Relaxed structures from a DFT study of one Ru atom on free-standing monolayer h-BN with a 21.8° tilt boundary of pentagons and heptagons, with N-N bonds

They can include metastable forms and reference structures, such as a clean host or a free molecule. Learned potentials proposed many of the starting structures, and made any amorphous part.

A slab (48 B, 48 N and 1 Ru atoms), relaxed in r2SCAN+rVV10:
97
Lattice="13.253 0 0 0 19.338 0 0 0 14" pbc="T T F"
Ru 12.366 19.301 4.869
N 11.798 1.254 6.154
N 11.793 18.072 6.196
B 10.443 1.201 6.644
N 9.627 19.332 6.631
B 10.438 18.13 6.68
N 2.908 19.331 6.87
B 3.781 1.097 7.037
B 12.782 1.872 6.985
B 12.783 17.448 7.007
B 3.782 18.225 7.026
B 1.477 19.333 6.993
N 5.161 0.707 7.101
N 0.916 1.392 7.139
N 0.92 17.928 7.119
N 5.162 18.616 7.094
B 8.244 19.334 7.105
N 7.626 1.331 7.342
N 3.292 2.385 7.293
N 9.941 2.357 7.321
N 3.295 16.934 7.273
B 6.201 1.652 7.359
B 1.857 2.518 7.403
B 1.862 16.8 7.388
N 9.941 16.978 7.365
B 6.202 17.674 7.36
N 7.626 17.998 7.354
B 8.524 2.483 7.523
N 5.698 3.025 7.601
N 12.312 3.1 7.614
B 4.278 3.377 7.622
B 4.281 15.945 7.614
N 12.315 16.229 7.648
N 5.699 16.3 7.601
B 8.522 16.848 7.551
B 10.894 3.386 7.668
B 10.894 15.947 7.708
N 1.406 3.844 7.785
N 1.408 15.48 7.784
N 8.043 3.805 7.883
B -0.001 4.133 7.922
B 6.629 4.09 7.9
B 0.002 15.193 7.941
B 6.629 15.237 7.911
N 8.043 15.525 7.907
N 3.801 4.691 7.974
N 3.803 14.632 7.972
N 10.417 4.678 8.088
B 2.364 4.898 8.056
B 8.984 4.878 8.145
B 2.366 14.425 8.057
N 10.418 14.654 8.122
N 6.158 5.436 8.19
B 4.753 5.754 8.23
B 4.754 13.57 8.234
N 6.159 13.89 8.2
B 8.984 14.452 8.172
N 12.782 5.452 8.278
B 11.372 5.747 8.335
N 12.783 13.875 8.298
N 1.887 6.204 8.441
N 1.889 13.121 8.447
B 11.373 13.582 8.36
N 8.506 6.194 8.478
B 0.466 6.51 8.522
B 7.087 6.496 8.483
N 4.289 7.099 8.52
N 4.29 12.226 8.524
B 0.467 12.816 8.533
B 7.087 12.831 8.496
N 8.507 13.135 8.498
N 10.91 7.094 8.613
N 10.911 12.234 8.63
B 2.863 7.233 8.696
B 9.479 7.228 8.744
N 6.603 7.858 8.74
B 5.196 8.247 8.696
B 5.197 11.077 8.7
N 6.603 11.468 8.748
B 2.864 12.091 8.701
N 13.233 7.865 8.802
B 11.82 8.247 8.776
N 4.652 9.662 8.82
B 11.821 11.08 8.784
N 13.234 11.46 8.809
B 9.479 12.1 8.761
N 11.272 9.663 8.892
B 7.594 8.831 9.044
B 7.595 10.494 9.049
N 2.382 8.485 9.115
N 8.991 8.488 9.122
B 0.984 8.832 9.083
B 3.213 9.662 9.051
B 9.826 9.663 9.083
B 0.984 10.492 9.087
N 2.383 10.839 9.119
N 8.991 10.838 9.131

A slab (48 B, 48 N and 1 Ru atoms), relaxed in r2SCAN+rVV10:
97
Lattice="13.253 0 0 0 19.338 0 0 0 14" pbc="T T F"
Ru 12.369 0.024 4.871
N 11.794 1.257 6.192
N 11.8 18.075 6.159
B 10.445 18.129 6.649
N 9.628 19.335 6.631
B 10.439 1.2 6.677
N 2.909 0 6.871
B 3.783 1.106 7.023
B 12.785 1.884 7.002
B 12.783 17.459 6.992
B 3.782 18.234 7.042
B 1.479 19.336 6.995
N 5.163 0.715 7.094
N 0.921 1.404 7.115
N 0.918 17.94 7.146
N 5.162 18.624 7.104
B 8.245 19.335 7.106
N 3.296 2.398 7.265
N 3.293 16.947 7.303
N 9.943 16.974 7.328
N 7.627 18 7.345
N 7.627 1.333 7.353
B 6.203 1.657 7.358
N 9.943 2.354 7.36
B 1.863 2.532 7.381
B 1.858 16.814 7.413
B 6.202 17.68 7.363
B 8.524 2.484 7.546
B 8.525 16.848 7.529
N 5.701 3.032 7.596
N 12.316 3.103 7.641
B 4.282 3.387 7.607
B 4.28 15.956 7.633
N 12.314 16.232 7.623
N 5.699 16.307 7.609
B 10.896 3.385 7.701
B 10.895 15.946 7.677
N 1.41 3.853 7.775
N 1.407 15.489 7.796
N 8.044 3.807 7.901
B 0.003 4.14 7.933
B 6.631 4.096 7.905
B 0 15.2 7.933
B 6.63 15.243 7.909
N 8.045 15.528 7.892
N 3.804 4.7 7.963
B 2.368 4.908 8.048
N 3.802 14.642 7.986
N 10.42 4.678 8.114
B 2.365 14.434 8.068
N 10.419 14.655 8.098
B 8.986 4.881 8.165
N 6.16 5.442 8.193
B 4.755 5.762 8.227
B 4.754 13.579 8.241
N 6.16 13.897 8.2
B 8.985 14.454 8.154
N 12.785 5.457 8.289
B 11.373 13.585 8.345
N 12.783 13.88 8.288
B 11.374 5.75 8.352
N 1.89 6.211 8.439
N 8.508 6.197 8.492
B 0.469 6.516 8.526
B 7.088 6.502 8.491
N 4.291 7.106 8.519
N 4.29 12.233 8.528
B 0.467 12.823 8.531
B 7.088 12.836 8.492
N 1.888 13.129 8.451
N 8.508 13.138 8.487
N 10.912 7.098 8.625
N 10.912 12.238 8.62
B 2.865 7.241 8.695
N 6.605 7.864 8.746
B 5.198 8.254 8.699
B 5.198 11.085 8.702
N 6.604 11.473 8.747
B 2.864 12.099 8.705
B 9.481 7.232 8.756
N 13.236 7.871 8.804
B 11.822 8.252 8.781
N 4.654 9.669 8.822
B 11.822 11.085 8.781
N 13.235 11.466 8.808
B 9.48 12.104 8.752
N 11.274 9.668 8.893
B 7.596 8.838 9.049
B 7.596 10.5 9.049
N 2.384 8.492 9.116
N 8.992 8.493 9.129
B 0.985 8.839 9.085
B 3.214 9.669 9.053
B 9.827 9.668 9.085
B 0.985 10.498 9.087
N 2.384 10.846 9.121
N 8.992 10.843 9.128

A slab (48 B, 48 N and 1 Ru atoms), relaxed in r2SCAN+rVV10:
97
Lattice="13.253 0 0 0 19.338 0 0 0 14" pbc="T T F"
N 2.939 19.322 5.927
N 9.544 19.308 5.866
B 10.411 18.199 5.952
N 11.791 18.587 6.005
N 5.171 0.696 6.119
N 11.793 0.674 6.105
B 3.8 1.091 6.069
B 10.404 1.069 6.084
B 3.798 18.215 6.054
N 5.17 18.606 6.111
N 9.925 16.908 6.185
B 1.545 19.323 6.19
B 8.159 19.311 6.166
N 3.311 2.379 6.311
N 9.92 2.376 6.296
N 3.302 16.925 6.277
B 6.184 17.632 6.321
B 12.812 17.626 6.273
N 7.594 17.949 6.312
N 0.965 17.959 6.326
N 0.99 1.339 6.362
N 7.595 1.335 6.373
B 12.827 1.649 6.426
B 6.187 1.661 6.367
B 1.875 16.799 6.419
B 8.502 16.788 6.375
B 1.886 2.503 6.458
B 8.496 2.498 6.482
N 12.333 3.064 6.49
B 4.276 15.914 6.548
B 10.902 15.904 6.484
N 5.689 16.257 6.512
N 12.316 16.25 6.461
N 5.695 3.038 6.578
B 4.283 3.386 6.604
B 10.902 3.388 6.645
B 6.621 15.183 6.75
B 13.248 15.181 6.733
N 1.406 15.461 6.692
N 8.033 15.457 6.675
N 1.416 3.84 6.753
N 8.035 3.834 6.781
B 0.008 4.13 6.796
B 6.624 4.111 6.834
N 10.422 14.594 6.832
N 3.802 4.7 6.937
N 10.418 4.718 6.934
B 2.359 14.397 6.939
B 8.986 14.392 6.914
N 3.795 14.598 6.871
B 2.366 4.905 7.001
B 8.987 4.908 7.013
N 12.779 13.843 7.034
N 6.155 5.453 7.127
N 12.782 5.464 7.097
B 4.746 13.536 7.119
B 11.373 13.534 7.095
N 6.152 13.845 7.05
B 4.75 5.765 7.183
B 11.372 5.774 7.164
B 0.459 12.793 7.34
B 7.086 12.793 7.341
N 1.88 13.091 7.297
N 8.508 13.089 7.286
N 1.884 6.213 7.354
N 8.507 6.216 7.366
B 0.463 6.515 7.391
B 7.087 6.511 7.41
N 4.283 12.2 7.43
N 10.909 12.201 7.416
N 4.285 7.104 7.478
N 10.91 7.112 7.469
B 2.857 7.237 7.641
B 9.482 7.24 7.642
B 11.82 8.252 7.646
B 5.193 11.06 7.626
B 11.819 11.061 7.619
B 2.855 12.071 7.596
B 9.482 12.071 7.586
N 6.603 7.865 7.698
N 13.231 7.867 7.685
B 5.194 8.248 7.656
N 6.603 11.445 7.654
N 13.229 11.445 7.652
N 4.644 9.656 7.776
N 11.27 9.659 7.771
B 0.973 8.829 8.006
B 7.6 8.829 8.013
B 3.203 9.658 8.005
B 9.83 9.659 8.003
B 0.972 10.488 7.99
B 7.599 10.488 7.991
N 2.37 10.834 8.049
N 8.998 10.836 8.047
Ru 11.387 1.764 8.134
N 2.372 8.482 8.073
N 8.999 8.484 8.078

A slab (48 B and 48 N atoms), relaxed in r2SCAN+rVV10:
96
Lattice="13.253 0 0 0 19.338 0 0 0 14" pbc="T T F"
N 2.933 19.329 5.947
N 9.56 19.329 5.936
N 5.169 0.707 6.118
N 11.796 0.707 6.114
B 3.796 1.099 6.069
B 10.423 1.099 6.061
B 3.796 18.224 6.085
B 10.423 18.224 6.074
N 5.169 18.616 6.128
N 11.796 18.616 6.121
B 1.539 19.331 6.207
B 8.166 19.331 6.2
B 6.187 1.676 6.343
B 12.813 1.676 6.341
N 3.304 2.388 6.293
N 9.931 2.389 6.285
N 3.304 16.938 6.327
N 9.931 16.936 6.312
N 0.97 1.355 6.354
N 7.597 1.355 6.35
B 1.879 2.515 6.442
B 8.505 2.515 6.436
B 6.187 17.65 6.363
B 12.813 17.649 6.359
N 0.97 17.971 6.371
N 7.597 17.971 6.365
N 5.692 3.052 6.534
N 12.319 3.053 6.528
B 1.879 16.812 6.472
B 8.505 16.811 6.462
B 4.28 3.398 6.567
B 10.906 3.399 6.558
B 4.28 15.93 6.606
B 10.906 15.928 6.591
N 5.692 16.276 6.569
N 12.319 16.274 6.559
N 1.409 3.85 6.719
N 8.036 3.85 6.715
B 6.624 4.127 6.776
B 13.25 4.127 6.773
B 6.624 15.202 6.815
B 13.25 15.201 6.81
N 1.409 15.479 6.759
N 8.036 15.478 6.752
N 3.798 4.714 6.888
N 10.425 4.716 6.877
B 8.989 4.917 6.95
N 3.798 14.616 6.933
N 10.425 14.613 6.916
B 2.362 4.916 6.956
B 2.362 14.413 7
B 8.989 14.411 6.988
N 6.155 5.467 7.067
N 12.781 5.469 7.06
B 4.749 5.778 7.131
B 11.376 5.779 7.121
N 6.155 13.862 7.108
N 12.781 13.86 7.099
B 11.376 13.549 7.157
B 4.749 13.551 7.172
N 1.883 6.224 7.307
N 8.51 6.225 7.303
N 1.883 13.105 7.349
N 8.51 13.103 7.341
B 0.462 6.522 7.35
B 7.089 6.522 7.353
N 4.285 7.115 7.435
N 10.912 7.116 7.424
B 0.462 12.806 7.387
B 7.089 12.806 7.389
N 4.285 12.212 7.468
N 10.912 12.21 7.453
B 2.857 7.245 7.599
B 9.484 7.246 7.592
B 5.195 8.257 7.626
B 11.822 8.257 7.617
B 5.195 11.069 7.645
B 11.822 11.068 7.634
B 2.857 12.081 7.633
B 9.485 12.079 7.622
N 6.605 7.872 7.655
N 13.231 7.873 7.65
N 6.605 11.453 7.68
N 13.231 11.453 7.675
N 4.646 9.662 7.77
N 11.272 9.662 7.76
N 2.373 8.485 8.044
N 9 8.485 8.039
B 0.974 8.831 7.983
B 7.602 8.831 7.984
B 3.204 9.661 7.998
B 9.832 9.661 7.99
B 0.974 10.49 7.996
B 7.602 10.49 7.996
N 2.373 10.836 8.064
N 9 10.836 8.057
